Relaxed structures: amorphous Al29Ti27Zr25La19 oxide

A learned potential made each cell by melting and quenching, and DFT then relaxed it at 0 K.

A cell of the glass, with its volume free (Al11La7O65Ti10Zr9), relaxed in r2SCAN+rVV10:
102
Lattice="10.8724 0 0 0 10.8724 0 0 0 10.8724" pbc="T T T"
Ti 0.76 5.207 0.065
O 4.907 8.206 0.093
O 3.837 2.254 0.263
O 7.719 7.103 0.325
O 1.609 1.129 0.63
O 10.44 6.624 0.562
Al 4.19 9.702 0.622
Ti 8.763 5.615 0.676
O 5.356 0.139 0.759
O 5.268 4.602 0.815
O 10.256 4.149 0.91
O 2.386 5.452 0.951
Ti 0.414 2.534 1.069
O 8.144 10.816 1.122
Al 6.761 1.024 1.34
Al 9.77 0.347 1.524
O 6.784 2.842 1.536
O 0.031 9.952 1.526
O 2.956 10.206 1.78
Ti 2.984 1.195 1.857
La 5.95 7.053 1.937
O 1.825 2.949 2.128
O 8.112 5.415 2.312
O 10.095 1.807 2.405
Al 5.332 3.662 2.392
La 0.852 8.14 2.393
Al 2.827 5.77 2.638
O 3.237 7.447 2.794
O 4.389 2.158 2.916
O 7.638 8.293 2.915
O 5.187 9.248 3.04
O 6.787 0.925 3.162
O 4.231 4.909 3.231
La 8.519 3.297 3.489
O 1.448 5.401 3.63
O 2.124 0.888 3.675
Zr 6.907 9.88 4.027
O 6.163 3.564 4.09
O 10.275 7.093 4.087
O 6.32 6.378 4.248
Al 5.611 1.843 4.279
La 2.407 3.188 4.431
Zr 3.861 8.677 4.439
Zr 8.243 7.121 4.472
O 1.779 9.114 4.458
O 10.789 3.366 4.715
Ti 10.805 5.414 4.813
Al 5.029 5.348 4.91
O 8.889 5.153 5.149
O 8.52 9.254 5.058
Ti 1.734 10.831 5.145
O 6.219 0.571 5.484
O 8.632 1.893 5.476
O 4.119 6.956 5.471
O 5.784 8.88 5.533
O 10.823 0.093 5.713
O 4.474 2.146 5.698
O 3.49 10.383 5.82
O 3.651 4.558 5.871
Ti 10.459 2.024 5.991
O 1.611 1.852 6.211
O 0.56 5.625 6.388
O 7.758 7.277 6.51
Al 4.575 0.6 6.679
O 5.824 5.364 6.678
Ti 5.79 7.407 6.683
Ti 7.376 1.349 6.844
La 9.715 9.249 7.017
O 6.897 3.022 7.256
Zr 4.741 3.531 7.272
La 2.511 6.367 7.444
O 10.527 2.867 7.574
La 8.165 5.172 7.582
O 8.736 0.551 7.797
O 4.427 8.025 7.818
O 5.887 0.543 7.92
O 0.811 8.127 7.872
O 3.654 1.578 8.014
Zr 1.563 2.337 8.262
O 2.957 3.981 8.312
O 1.136 0.514 8.691
O 6.473 6.932 8.74
O 9.235 7.119 8.842
O 0.884 5.898 9.296
O 5.3 3.397 9.368
Al 4.888 7.41 9.409
O 7.506 9.446 9.392
O 3.863 6.027 9.509
Ti 0.125 7.702 9.491
Al 7.773 7.763 9.587
O 10.173 9.542 9.602
Zr 4.84 1.062 9.722
Zr 8.529 0.171 9.811
O 3.44 10.436 10.029
O 7.937 4.531 10.227
O 6.957 1.613 10.289
O 1.381 3.467 10.282
Zr 3.562 4.229 10.37
Zr 1.146 10.369 10.401
Al 6.585 3.48 10.681
O 1.44 8.362 10.667
O 10.162 1.105 10.782

A cell of the glass, with its volume free (Al11La7O65Ti10Zr9), relaxed in r2SCAN+rVV10:
102
Lattice="10.7628 0 0 0 10.7628 0 0 0 10.7628" pbc="T T T"
O 8.383 4.46 0.116
O 0.947 9.023 0.111
O 6.061 10.174 0.102
La 1.965 5.993 0.153
La 6.432 5.821 0.305
O 0.26 1.155 0.358
O 2.697 2.538 0.465
O 4.224 4.834 0.462
La 9.639 8.073 0.867
Ti 6.172 0.828 1.123
O 8.129 1.641 1.216
Ti 0.996 2.854 1.257
La 2.227 10.69 1.502
O 7.311 7.694 1.608
Al 8.365 3.665 1.716
O 2.978 7.586 1.756
O 10.085 3.313 2.038
O 6.586 3.86 2.058
O 1.634 4.47 2.051
O 4.673 0.84 2.276
La 3.994 3.485 2.349
O 0.319 6.638 2.52
Al 10.614 4.925 2.841
O 8.737 5.177 2.792
O 5.269 5.899 2.805
O 7.034 10.658 2.789
O 1.621 1.859 2.877
Al 8.346 1.077 2.971
Al 4.258 7.294 2.963
Al 1.679 7.597 3
O 1.005 9.229 2.964
Ti 7.231 8.557 3.104
O 5.216 8.768 3.104
O 9.907 0.51 3.322
O 9.028 8.848 3.301
O 8.023 2.578 3.808
Zr 6.946 5.056 3.808
Ti 5.132 10.542 3.831
O 2.951 7.108 4.18
Ti 10.511 9.83 4.202
O 7.218 7.076 4.316
O 0.261 4.317 4.446
O 3.443 10.439 4.364
O 3.204 3.24 4.521
Zr 1.242 2.466 4.83
O 5.738 1.172 4.969
O 5.667 4.193 5.208
O 6.48 9.458 5.285
O 0.666 0.361 5.366
O 1.334 8.614 5.549
Ti 8.306 2.678 5.623
O 8.243 4.585 5.647
O 9.672 9.141 5.828
Zr 4.407 2.454 5.906
Al 2.678 7.367 5.894
O 8.11 0.792 6.048
Zr 7.853 7.907 6.077
O 10.045 2.569 6.165
Zr 2.498 10.385 6.223
O 2.552 1.664 6.268
Zr 10.33 4.853 6.382
O 9.537 6.754 6.37
Ti 6.511 0.034 6.559
O 1.449 3.839 6.705
O 3.841 6.226 6.71
O 1.32 6.364 6.707
Al 0.135 7.847 6.651
O 3.482 8.664 6.861
O 4.63 0.363 7.044
O 6.966 2.84 7.016
O 6.589 6.789 7.059
Zr 6.085 4.863 7.186
Al 2.637 5.022 7.278
O 4.265 3.866 7.383
La 9.834 10.751 7.497
O 7.739 9.403 7.582
O 1.496 10.738 8.098
O 9.809 4.499 8.242
Ti 4.419 7.505 8.202
O 0.199 8.588 8.234
O 6.682 0.702 8.549
Al 7.359 2.36 8.698
La 1.241 2.475 8.718
O 3.519 1.914 8.826
O 5.387 8.983 8.766
O 2.526 4.618 9.008
O 5.092 5.937 8.953
O 6.371 3.803 9.15
Zr 4.666 0.32 9.205
O 9.007 1.898 9.191
O 2.863 7.618 9.214
Ti 1.705 9.139 9.283
Ti 7.252 9.282 9.442
Zr 4.289 3.623 9.612
Al 9.822 4.809 9.947
O 7.706 7.674 9.86
O 3.135 10.201 10.145
O 8.809 10.14 10.254
O 10.452 6.359 10.441
O 0.427 3.805 10.45
Al 9.32 1.026 10.705
O 5.379 1.916 10.662

A cell of the glass, with its volume free (Al11La7O65Ti10Zr9), relaxed in r2SCAN+rVV10:
102
Lattice="10.8026 0 0 0 10.8026 0 0 0 10.8026" pbc="T T T"
O 0.984 2.766 0.041
La 7.837 9.474 0.035
O 3.42 1.335 0.094
O 9.275 2.389 0.349
O 0.48 0.244 0.399
O 0.314 8.387 0.408
O 9.145 5.046 0.497
Al 10.193 6.624 0.451
Zr 4.648 8.534 0.709
La 4.867 3.976 0.938
O 7.113 0.694 1.028
O 6.435 5.832 1.011
Al 0.099 1.794 1.246
O 3.103 5.692 1.374
O 6.488 8.383 1.706
Al 8.903 3.772 1.76
O 3.553 9.876 1.841
Al 3.331 0.929 2.023
O 9.714 7.239 2.043
O 4.797 1.944 2.148
O 7.27 3.11 2.168
O 9.063 9.982 2.25
O 1.739 1.767 2.322
Zr 10.788 9.129 2.295
Al 6.475 1.551 2.354
O 10.161 2.672 2.623
O 0.729 5.078 2.566
Ti 6.188 6.744 2.65
O 4.403 7.571 2.781
Ti 2.331 5.837 3.033
O 8.843 4.82 3.261
O 5.493 5.214 3.448
O 1.304 7.492 3.364
Zr 1.089 3.145 3.735
O 2.935 4.083 3.658
Ti 3.917 9.164 3.691
O 1.075 10.137 3.722
Zr 10.097 6.286 3.761
O 3.542 0.412 3.871
O 6.895 1.004 3.963
O 7.327 7.193 4.086
La 7.942 9.618 4.318
O 10.002 8.381 4.379
O 5.452 9.577 4.452
La 7.78 3.199 4.669
Al 0.96 8.668 4.825
O 3.067 6.237 4.897
O 0.723 5.077 4.992
Al 2.209 0.178 5.085
O 5.182 2.774 5.101
O 1.422 1.774 5.212
Zr 4.548 4.705 5.182
O 2.784 9.031 5.186
Zr 5.111 0.806 5.287
O 10.057 2.968 5.58
O 9.06 5.763 5.783
Ti 7.165 6.574 5.833
O 9.126 0.323 5.93
Al 10.323 4.583 6.163
O 6.595 4.652 6.151
O 0.922 7.582 6.234
O 0.942 10.299 6.312
Ti 10.702 1.19 6.36
Ti 2.002 5.993 6.39
O 5.365 6.673 6.36
O 3.534 0.359 6.476
O 7.755 7.984 6.711
O 6.493 0.323 6.797
O 3.139 4.46 6.761
O 7.898 2.573 7.223
Zr 2.387 9.078 7.424
Ti 8.134 0.837 7.539
O 0.392 5.167 7.548
O 2.973 6.982 7.614
La 9.78 7.414 7.819
O 10.193 1.541 8.005
O 4.357 9.122 7.993
O 4.893 2.836 8.104
Zr 6.625 3.878 8.166
Al 3.318 3.604 8.285
Zr 4.905 7.219 8.331
O 2.144 2.332 8.47
O 8.298 5.168 8.664
O 0.986 8.266 8.684
La 4.813 0.481 8.764
O 9.609 9.678 9.032
O 5.785 5.474 9.078
O 2.035 10.482 9.054
O 7.548 0.721 9.284
La 10.402 3.918 9.467
O 3.262 4.566 9.737
O 6.471 7.702 9.747
Ti 0.422 9.606 9.803
Ti 1.892 1.393 9.986
Ti 7.417 6.087 10.141
O 8.919 7.263 10.136
O 6.706 3.196 10.165
O 3.639 7.342 10.174
O 0.761 5.879 10.396
Al 2.516 5.957 10.496
O 5.392 9.955 10.491
Al 7.686 1.848 10.672

A cell of the glass, with its volume free (Al9La7O62Ti10Zr9), relaxed in r2SCAN+rVV10:
97
Lattice="10.646 0 0 0 10.646 0 0 0 10.646" pbc="T T T"
Zr 9.643 3.91 0.099
O 1.669 7.074 0.293
O 10.351 1.734 0.46
Al 0.816 8.68 0.497
La 7.452 9.896 0.604
O 2.168 9.917 0.697
Al 6.362 2.688 0.821
O 5.93 7.781 0.853
La 2.054 2.601 0.973
O 9.819 8.884 1.087
O 2.893 4.977 1.181
Zr 5.006 5.447 1.31
O 8.129 2.966 1.369
O 5.94 1.048 1.635
O 0.068 3.588 1.983
Al 2.246 6.634 1.981
Al 9.575 1.948 2.066
O 5.252 3.515 2.073
O 3.147 1.108 2.428
O 3.915 7.014 2.396
O 8.599 0.482 2.47
O 1.383 8.287 2.528
Ti 2.148 10.156 2.696
O 6.287 5.957 2.795
O 7.579 8.774 2.842
O 0.533 0.282 2.868
Zr 5.744 7.917 3.042
Zr 9.53 9.25 3.012
Ti 4.885 0.873 3.136
O 1.403 5.863 3.316
O 4.652 9.743 3.296
La 6.993 4.042 3.737
O 9.511 2.339 3.836
O 9.133 5.051 3.969
Zr 0.342 4.21 4.059
Ti 8.267 1.061 4.347
O 6.446 1.347 4.259
O 1.887 2.879 4.292
O 9.885 7.767 4.318
O 2.117 9.668 4.536
Zr 1.294 7.587 4.617
O 9.144 10.284 4.991
O 4.057 1.192 5.103
O 5.804 7.916 5.111
O 5.107 3.393 5.233
La 0.745 0.977 5.484
Al 3.3 2.897 5.475
O 7.142 5.568 5.483
O 3.098 7.326 5.522
O 0.466 5.836 5.64
Zr 9.099 6.29 5.569
La 4.151 9.551 6.027
O 8.025 1.904 6.053
O 10.267 3.236 6.058
Ti 5.972 2.103 6.227
O 2.79 4.59 6.16
O 0.617 8.573 6.441
Ti 6.304 6.775 6.553
Ti 3.463 6.113 6.813
O 8.022 7.603 6.811
O 2.242 2.216 6.887
O 5.047 5.31 7.026
Al 8.722 3.288 7.116
O 6.023 0.319 7.153
O 6.959 3.401 7.449
O 9.075 5.113 7.377
La 8.26 9.902 7.418
O 10.243 0.579 7.479
La 0.816 4.4 7.588
O 4.922 7.783 7.553
O 4.712 2.388 7.696
Ti 1.166 8.213 8.059
O 2.707 9.388 8.102
O 2.24 6.44 8.239
Al 3.048 2.167 8.456
O 6.73 6.077 8.539
O 10.358 7.116 8.533
Zr 5.601 4.115 8.741
O 9.519 2.916 8.805
Ti 8.635 6.577 8.816
Al 5.444 0.773 8.872
Ti 10.188 1.132 9.21
O 3.275 3.801 9.277
O 3.767 0.815 9.414
O 1.52 1.461 9.364
O 7.85 8.181 9.377
O 8.64 0.262 9.484
Zr 5.761 7.739 9.48
O 0.65 9.447 9.477
O 5.834 9.788 9.496
Al 2.309 10.404 9.562
O 6.179 2.092 9.798
Ti 2.519 5.557 10.039
O 4.331 6.144 9.977
O 0.892 4.46 10.089
O 8.847 5.616 10.343
O 6.237 4.413 10.639

A cell of the glass, with its volume free (Al11La7O63Ti9Zr9), relaxed in r2SCAN+rVV10:
99
Lattice="10.8334 0 0 0 10.8334 0 0 0 10.8334" pbc="T T T"
La 10.541 4.896 0.629
Zr 6.911 3.914 0.692
O 3.851 6.546 0.733
Al 7.308 7.323 0.689
O 0.368 8.667 0.668
O 9.069 7.113 0.874
O 2.992 1.741 1.036
O 4.84 3.98 1.03
Zr 7.752 0.136 1.175
Al 2.431 0.075 1.266
O 6.793 8.861 1.355
Al 0.129 1.692 1.53
O 3.276 9.445 1.588
O 6.874 2.228 1.73
O 6.703 5.928 1.66
O 9.274 1.438 1.947
Al 3.931 2.819 1.992
Ti 10.23 8.08 2.027
O 0.96 0.346 2.24
O 8.642 4.33 2.428
O 9.076 9.634 2.377
O 0.176 6.364 2.505
O 0.207 3.201 2.551
O 2.87 3.959 2.782
La 4.386 5.863 2.92
O 6.731 0.058 2.96
Al 7.728 5.675 3.129
Al 9.254 2.779 3.224
Al 3.538 8.888 3.211
O 2.652 7.337 3.279
O 4.725 2.074 3.357
Al 6.435 1.694 3.514
O 5.098 8.093 3.489
Zr 6.909 8.994 3.549
Al 1.522 3.395 3.72
O 8.092 7.293 3.666
O 0.112 8.61 3.798
Zr 10.182 10.551 3.943
O 3.455 10.389 4.102
O 7.761 2.639 4.25
O 6.474 5.169 4.319
O 10.207 1.726 4.396
Zr 0.994 6.801 4.359
O 1.405 4.745 4.833
O 8.477 9.929 4.967
O 2.225 2.391 5.075
Zr 3.979 1.078 5.159
O 6.067 0.971 5.315
O 10.069 6.268 5.407
O 4.007 5.711 5.687
O 2.125 8.069 5.705
O 6.247 9.021 5.685
O 0.519 10.571 5.714
O 4.547 3.294 5.875
Ti 5.712 4.822 5.93
Al 8.074 2.72 5.984
Ti 2.891 4.144 6.042
O 9.56 3.689 6.168
La 8.32 7.649 6.157
Ti 7.204 10.697 6.462
O 8.537 1.194 6.694
La 0.18 1.831 6.698
Ti 1.093 9.138 6.726
La 4.278 7.94 6.847
O 3.728 10.667 6.783
O 6.983 3.741 6.927
Ti 10.326 5.192 6.91
O 1.285 5.941 7.059
O 6.23 6.177 7.126
O 10.412 8.406 7.261
O 2.562 3.673 7.698
O 7.846 9.312 7.752
O 8.978 6.008 7.889
O 6.304 0.414 8.045
O 1.717 1.053 8.208
O 2.136 9.08 8.236
O 0.148 4.139 8.468
Ti 3.308 10.693 8.545
Zr 7.331 4.939 8.644
Ti 1.645 5.272 8.7
O 3.395 6.277 8.92
O 4.592 9.25 9.034
O 4.106 1.534 9.193
Al 5.852 1.53 9.336
Zr 6.679 9.56 9.409
La 9.738 8.179 9.528
O 6.748 2.986 9.626
O 7.272 7.577 9.772
Zr 2.175 2.172 9.852
O 5.851 5.32 9.911
O 0.759 6.427 9.903
O 2.501 4.192 10.27
O 2.298 10.728 10.334
O 8.462 4.716 10.376
Ti 4.085 5.279 10.363
O 8.533 10.039 10.354
La 2.545 8.198 10.511
O 6.223 0.374 10.629
O 0.392 2.338 10.794

A cell of the glass, with its volume free (Al10La6O62Ti10Zr9), relaxed in r2SCAN+rVV10:
97
Lattice="10.5191 0 0 0 10.5191 0 0 0 10.5191" pbc="T T T"
O 9.434 10.299 0.047
O 3.85 1.186 0.27
O 3.418 8.849 0.44
O 6.522 5.999 0.706
Ti 4.875 5.155 0.817
O 3.156 3.641 0.939
O 0.433 3.883 1.008
O 9.308 6.063 1.033
Al 1.45 8.414 1.157
O 1.681 6.629 1.275
O 6.328 1.14 1.482
O 1.369 10.376 1.489
O 5.989 8.775 1.587
Zr 8.173 7.627 1.652
O 10.219 8.399 1.727
O 5.653 3.859 1.822
Ti 9.917 10.234 1.803
La 8.022 4.345 1.91
Al 4.203 8.613 2.009
O 9.369 1.588 2.092
Zr 4.538 2.129 2.069
Al 1.656 3.552 2.23
O 4.39 6.795 2.485
O 8.27 9.609 2.642
Ti 6.513 10.233 2.583
O 4.184 10.427 2.577
O 2.449 8.483 2.744
O 2.549 2.046 2.83
Al 2.559 6.607 3
O 2.369 4.866 3.101
O 7.297 6.543 3.084
Zr 2.34 0.028 3.539
O 0.422 3.207 3.709
Ti 9.623 2.095 3.861
Al 5.72 6.469 3.909
O 0.177 0.188 4.025
O 8.099 3.246 4.008
O 5.078 2.307 4.065
O 5.115 4.872 4.267
O 6.018 10.194 4.27
O 2.505 6.814 4.795
O 9.968 8.035 4.855
La 3.054 3.764 4.985
O 5.313 7.768 5.053
O 3.233 9.556 5.071
Ti 4.943 0.673 5.334
Zr 6.403 3.648 5.266
O 3.134 1.376 5.426
Ti 9.617 9.632 5.36
O 7.088 5.716 5.598
O 9.171 1.595 5.695
Al 3.562 7.88 5.722
O 7.866 9.808 5.87
O 6.439 1.667 5.987
O 9.752 4.92 6.466
La 0.688 6.865 6.509
O 0.93 2.612 6.759
Ti 9.643 3.012 6.833
O 5.004 3.939 6.793
O 2.292 4.999 6.811
Zr 6.394 8.476 6.752
O 5.267 10.144 6.867
Ti 8.067 5.678 7.028
O 7.726 3.665 7.146
O 2.358 8.383 7.121
O 10.329 9.517 7.111
La 2.01 0.245 7.171
Ti 7.69 0.891 7.167
O 4.313 6.949 7.183
O 8.183 7.529 7.32
Al 1.499 3.861 7.858
O 9.136 1.729 8.101
Zr 4.097 5.12 8.111
O 7.684 9.951 8.312
O 6.762 5.593 8.488
O 6.498 1.741 8.555
O 2.972 3.332 8.582
O 5.638 8.309 8.769
O 3.415 10.119 8.841
Ti 6.74 3.547 8.886
O 0.139 4.098 8.893
O 10.108 6.93 8.947
Zr 3.277 7.959 8.944
Zr 9.406 8.787 8.981
O 2.171 6.164 9.069
O 1.593 1.396 9.697
O 5.132 3.98 9.749
Al 6.398 6.928 9.658
La 5.73 10.433 9.745
O 4.54 6.407 9.853
O 1.242 8.928 9.855
Al 2.95 2.53 10.089
La 9.924 2.16 10.239
O 7.922 3.509 10.198
O 7.824 7.997 10.171
Zr 0.497 5.695 10.344
Al 2.422 10.422 10.378
